Relaxed structures from a DFT study of TiCpCl2 adsorbed on Si-terminated TiSi(210) (axes b < c < a)

They can include metastable forms and reference structures, such as a clean host or a free molecule. Learned potentials proposed many of the starting structures, and made any amorphous part.

A slab (C5Cl2H5Si32Ti33), relaxed in rev-vdW-DF2 with the first 36 atoms held:
77
Lattice="10.9641 0 0 -4.5495 8.8918 0 0 0 25" pbc="T T F"
Si -0.157 1.901 6
Si 4.657 3.206 6
Si -2.432 6.347 6
Si 2.382 7.652 6
Ti 2.087 3.151 6.142
Ti 6.984 4.295 6.142
Ti -0.188 7.597 6.142
Ti 4.709 8.741 6.142
Ti 1.447 0.019 6.636
Ti 6.344 1.162 6.636
Ti -0.828 4.465 6.636
Ti 4.069 5.608 6.636
Si 3.774 1.107 6.778
Si 8.588 2.413 6.778
Si 1.499 5.553 6.778
Si 6.313 6.859 6.778
Si 8.401 0.67 8.426
Si 2.251 1.975 8.426
Si 6.126 5.116 8.426
Si -0.024 6.421 8.426
Ti -0.319 1.92 8.568
Ti 4.578 3.064 8.568
Ti -2.594 6.366 8.568
Ti 2.303 7.51 8.568
Ti 7.73 3.234 9.062
Ti 1.663 4.377 9.062
Ti 5.455 7.68 9.062
Ti -0.612 8.823 9.062
Si 6.182 1.181 9.204
Si -0.907 4.322 9.204
Si 3.907 5.627 9.204
Si -3.182 8.768 9.204
Si -0.155 0.744 10.852
Si 3.72 3.885 10.852
Si -2.43 5.19 10.852
Si 1.445 8.331 10.852
Ti 8.226 0.707 11.029
Ti 2.175 1.823 11.029
Ti 5.959 5.125 11.041
Ti -0.1 6.267 11.023
Ti 5.323 2.014 11.492
Ti -0.747 3.141 11.5
Ti 3.051 6.448 11.476
Ti -3.015 7.597 11.502
Si 1.515 4.346 11.614
Si 5.367 7.558 11.625
Si -0.744 8.804 11.625
Si 7.626 3.132 11.68
Ti 3.585 3.885 13.326
Si 3.854 8.367 13.335
Ti -0.235 0.627 13.354
Ti -2.493 5.086 13.36
Si 1.289 2.724 13.501
Si 6.175 3.955 13.541
Si -1.002 7.164 13.45
Ti 1.286 8.343 13.504
Ti 2.914 0.831 13.758
Ti 0.62 5.251 13.75
Ti 7.859 1.869 13.94
Ti 5.553 6.405 13.862
Si 5.168 1.898 14.138
Si 2.95 6.232 14.072
Si -0.935 3.206 14.162
Si -3.199 7.642 14.166
Ti 3.513 8.066 15.862
H 5.96 5.976 15.954
Cl 1.118 8.016 16.081
Cl 7.928 1.56 16.317
C 5.217 6.588 16.51
H 3.537 5.138 16.835
H 6.348 8.481 16.901
C 4.008 6.085 17.083
C 5.498 7.842 17.13
C 3.537 7.038 18.017
C 4.458 8.119 18.049
H 2.617 6.966 18.591
H 8.914 0.126 18.651

A slab (C5Cl2H5Si32Ti33), relaxed in rev-vdW-DF2 with the first 36 atoms held:
77
Lattice="10.9641 0 0 -4.5495 8.8918 0 0 0 25" pbc="T T F"
Si -0.157 1.901 6
Si 4.657 3.206 6
Si -2.432 6.347 6
Si 2.382 7.652 6
Ti 2.087 3.151 6.142
Ti 6.984 4.295 6.142
Ti -0.188 7.597 6.142
Ti 4.709 8.741 6.142
Ti 1.447 0.019 6.636
Ti 6.344 1.162 6.636
Ti -0.828 4.465 6.636
Ti 4.069 5.608 6.636
Si 3.774 1.107 6.778
Si 8.588 2.413 6.778
Si 1.499 5.553 6.778
Si 6.313 6.859 6.778
Si 8.401 0.67 8.426
Si 2.251 1.975 8.426
Si 6.126 5.116 8.426
Si -0.024 6.421 8.426
Ti -0.319 1.92 8.568
Ti 4.578 3.064 8.568
Ti -2.594 6.366 8.568
Ti 2.303 7.51 8.568
Ti 7.73 3.234 9.062
Ti 1.663 4.377 9.062
Ti 5.455 7.68 9.062
Ti -0.612 8.823 9.062
Si 6.182 1.181 9.204
Si -0.907 4.322 9.204
Si 3.907 5.627 9.204
Si -3.182 8.768 9.204
Si -0.155 0.744 10.852
Si 3.72 3.885 10.852
Si -2.43 5.19 10.852
Si 1.445 8.331 10.852
Ti 8.235 0.678 11.034
Ti 2.17 1.824 11.02
Ti 5.951 5.147 11.046
Ti -0.102 6.275 11.025
Ti 5.33 2.008 11.506
Ti -0.738 3.146 11.495
Ti 3.05 6.461 11.513
Ti -3.021 7.587 11.495
Si 1.519 4.361 11.603
Si -0.755 8.792 11.601
Si 7.649 3.11 11.666
Si 5.354 7.579 11.692
Ti -2.494 5.096 13.341
Ti 1.297 8.358 13.346
Ti -0.217 0.659 13.356
Ti 3.559 3.936 13.38
Si 6.135 3.926 13.387
Si 1.295 2.74 13.473
Si -0.978 7.181 13.512
Si 3.893 8.406 13.556
Ti 2.873 0.812 13.696
Ti 0.648 5.283 13.734
Ti 7.809 1.987 13.996
Ti 5.594 6.314 13.962
Si 5.154 1.838 14.12
Si -3.207 7.675 14.139
Si -0.911 3.216 14.15
Si 2.907 6.32 14.175
Ti 5.609 3.518 16.035
H 2.533 3.105 16.128
Cl 6.013 5.886 16.316
Cl 7.731 2.468 16.409
H 4.05 0.921 16.716
C 3.39 3.074 16.798
C 4.189 1.929 17.1
H 3.507 5.175 17.52
C 3.882 4.156 17.558
C 5.16 2.318 18.055
C 4.99 3.698 18.324
H 5.926 1.676 18.477
H 5.606 4.304 18.982

A slab (C5Cl2H5Si32Ti33), relaxed in rev-vdW-DF2 with the first 36 atoms held:
77
Lattice="10.9641 0 0 -4.5495 8.8918 0 0 0 25" pbc="T T F"
Si -0.157 1.901 6
Si 4.657 3.206 6
Si -2.432 6.347 6
Si 2.382 7.652 6
Ti 2.087 3.151 6.142
Ti 6.984 4.295 6.142
Ti -0.188 7.597 6.142
Ti 4.709 8.741 6.142
Ti 1.447 0.019 6.636
Ti 6.344 1.162 6.636
Ti -0.828 4.465 6.636
Ti 4.069 5.608 6.636
Si 3.774 1.107 6.778
Si 8.588 2.413 6.778
Si 1.499 5.553 6.778
Si 6.313 6.859 6.778
Si 8.401 0.67 8.426
Si 2.251 1.975 8.426
Si 6.126 5.116 8.426
Si -0.024 6.421 8.426
Ti -0.319 1.92 8.568
Ti 4.578 3.064 8.568
Ti -2.594 6.366 8.568
Ti 2.303 7.51 8.568
Ti 7.73 3.234 9.062
Ti 1.663 4.377 9.062
Ti 5.455 7.68 9.062
Ti -0.612 8.823 9.062
Si 6.182 1.181 9.204
Si -0.907 4.322 9.204
Si 3.907 5.627 9.204
Si -3.182 8.768 9.204
Si -0.155 0.744 10.852
Si 3.72 3.885 10.852
Si -2.43 5.19 10.852
Si 1.445 8.331 10.852
Ti 8.235 0.669 11.026
Ti 2.17 1.828 11.022
Ti 5.955 5.153 11.036
Ti -0.108 6.273 11.036
Ti 5.331 1.995 11.493
Ti -0.73 3.148 11.49
Ti 3.051 6.456 11.512
Ti -3.025 7.591 11.477
Si 7.66 3.103 11.637
Si 1.522 4.365 11.612
Si -0.761 8.784 11.601
Si 5.356 7.577 11.679
Ti -0.26 0.707 13.337
Si 6.107 3.861 13.302
Ti 1.293 8.332 13.342
Ti 3.565 3.933 13.41
Ti -2.569 5.087 13.431
Si 1.288 2.758 13.494
Si -1.003 7.184 13.538
Si 3.893 8.385 13.531
Ti 2.881 0.837 13.685
Ti 0.648 5.297 13.741
Ti 7.821 1.944 13.933
Ti 5.641 6.317 13.898
Si 5.157 1.803 14.112
Si -0.93 3.232 14.149
Si -3.232 7.805 14.059
Si 2.934 6.32 14.184
Cl 7.189 5.513 15.847
Ti 5.884 3.488 15.905
H 2.793 3.71 16.046
Cl 7.794 2.122 16.368
C 3.657 3.625 16.707
H 3.885 1.406 16.967
H 4.199 5.758 17.077
C 4.218 2.414 17.204
C 4.377 4.704 17.278
C 5.278 2.752 18.083
C 5.385 4.166 18.123
H 5.918 2.049 18.608
H 6.123 4.736 18.681

A slab (C5Cl2H5Si32Ti33), relaxed in rev-vdW-DF2 with the first 36 atoms held:
77
Lattice="10.9641 0 0 -4.5495 8.8918 0 0 0 25" pbc="T T F"
Si -0.157 1.901 6
Si 4.657 3.206 6
Si -2.432 6.347 6
Si 2.382 7.652 6
Ti 2.087 3.151 6.142
Ti 6.984 4.295 6.142
Ti -0.188 7.597 6.142
Ti 4.709 8.741 6.142
Ti 1.447 0.019 6.636
Ti 6.344 1.162 6.636
Ti -0.828 4.465 6.636
Ti 4.069 5.608 6.636
Si 3.774 1.107 6.778
Si 8.588 2.413 6.778
Si 1.499 5.553 6.778
Si 6.313 6.859 6.778
Si 8.401 0.67 8.426
Si 2.251 1.975 8.426
Si 6.126 5.116 8.426
Si -0.024 6.421 8.426
Ti -0.319 1.92 8.568
Ti 4.578 3.064 8.568
Ti -2.594 6.366 8.568
Ti 2.303 7.51 8.568
Ti 7.73 3.234 9.062
Ti 1.663 4.377 9.062
Ti 5.455 7.68 9.062
Ti -0.612 8.823 9.062
Si 6.182 1.181 9.204
Si -0.907 4.322 9.204
Si 3.907 5.627 9.204
Si -3.182 8.768 9.204
Si -0.155 0.744 10.852
Si 3.72 3.885 10.852
Si -2.43 5.19 10.852
Si 1.445 8.331 10.852
Ti 8.226 0.701 11.046
Ti 2.173 1.829 11.025
Ti 5.96 5.123 11.035
Ti -0.105 6.27 11.021
Ti 5.325 2.015 11.513
Ti -0.746 3.141 11.495
Ti 3.055 6.454 11.504
Ti -3.012 7.592 11.496
Si 1.52 4.346 11.601
Si -0.755 8.806 11.604
Si 7.629 3.132 11.693
Si 5.375 7.556 11.665
Ti -0.218 0.649 13.341
Ti 3.573 3.91 13.345
Ti -2.49 5.106 13.357
Ti 1.285 8.382 13.382
Si 3.861 8.371 13.386
Si 1.297 2.736 13.513
Si -0.978 7.186 13.479
Si 6.169 3.96 13.556
Ti 2.923 0.838 13.734
Ti 0.599 5.258 13.696
Ti 7.87 1.867 13.964
Ti 5.535 6.432 13.995
Si -0.932 3.23 14.139
Si 2.882 6.281 14.113
Si 5.183 1.875 14.177
Si -3.186 7.663 14.151
Ti 3.327 7.95 16.031
H 0.237 7.795 16.171
Cl 8.304 1.42 16.316
Cl 5.448 6.902 16.411
H 1.545 5.441 16.578
C 1.1 7.639 16.816
C 1.793 6.405 17.017
H 5.963 0.763 17.706
C 1.7 8.608 17.65
C 2.818 6.631 17.965
H 3.534 5.891 18.311
C 2.78 7.997 18.343
H 3.465 8.492 19.028

A slab (C5Cl2H5Si32Ti33), relaxed in rev-vdW-DF2 with the first 36 atoms held:
77
Lattice="10.9641 0 0 -4.5495 8.8918 0 0 0 25" pbc="T T F"
Si -0.157 1.901 6
Si 4.657 3.206 6
Si -2.432 6.347 6
Si 2.382 7.652 6
Ti 2.087 3.151 6.142
Ti 6.984 4.295 6.142
Ti -0.188 7.597 6.142
Ti 4.709 8.741 6.142
Ti 1.447 0.019 6.636
Ti 6.344 1.162 6.636
Ti -0.828 4.465 6.636
Ti 4.069 5.608 6.636
Si 3.774 1.107 6.778
Si 8.588 2.413 6.778
Si 1.499 5.553 6.778
Si 6.313 6.859 6.778
Si 8.401 0.67 8.426
Si 2.251 1.975 8.426
Si 6.126 5.116 8.426
Si -0.024 6.421 8.426
Ti -0.319 1.92 8.568
Ti 4.578 3.064 8.568
Ti -2.594 6.366 8.568
Ti 2.303 7.51 8.568
Ti 7.73 3.234 9.062
Ti 1.663 4.377 9.062
Ti 5.455 7.68 9.062
Ti -0.612 8.823 9.062
Si 6.182 1.181 9.204
Si -0.907 4.322 9.204
Si 3.907 5.627 9.204
Si -3.182 8.768 9.204
Si -0.155 0.744 10.852
Si 3.72 3.885 10.852
Si -2.43 5.19 10.852
Si 1.445 8.331 10.852
Ti 8.232 0.703 11.042
Ti 2.162 1.828 11.033
Ti 5.961 5.12 11.019
Ti -0.106 6.272 11.026
Ti 5.319 2.011 11.488
Ti -0.753 3.148 11.493
Ti 3.062 6.448 11.516
Ti -2.998 7.576 11.469
Si 1.511 4.355 11.614
Si 5.383 7.556 11.648
Si -0.759 8.809 11.608
Si 7.625 3.13 11.671
Ti 3.568 3.956 13.348
Ti -2.487 5.098 13.338
Ti 1.304 8.406 13.361
Si 3.879 8.381 13.36
Ti -0.229 0.608 13.493
Si 1.285 2.752 13.486
Si 6.163 3.95 13.516
Si -0.942 7.181 13.491
Ti 2.906 0.82 13.749
Ti 0.637 5.266 13.756
Ti 7.821 1.87 13.876
Ti 5.552 6.378 13.93
Si 5.146 1.895 14.117
Si -0.974 3.235 14.131
Si -3.16 7.562 14.085
Si 2.898 6.339 14.182
Ti 4.348 8.526 15.839
Cl 0.031 0.746 16.018
H 7.086 2.202 16.07
H 1.269 8.687 16.14
Cl 5.457 6.443 16.367
C 7.449 1.289 16.575
C 6.729 0.051 16.679
C 8.503 1.244 17.535
C 2.835 8.135 17.631
H 9.222 2.038 17.712
H 2.569 7.111 17.885
C 3.932 8.87 18.162
H 4.647 8.508 18.897
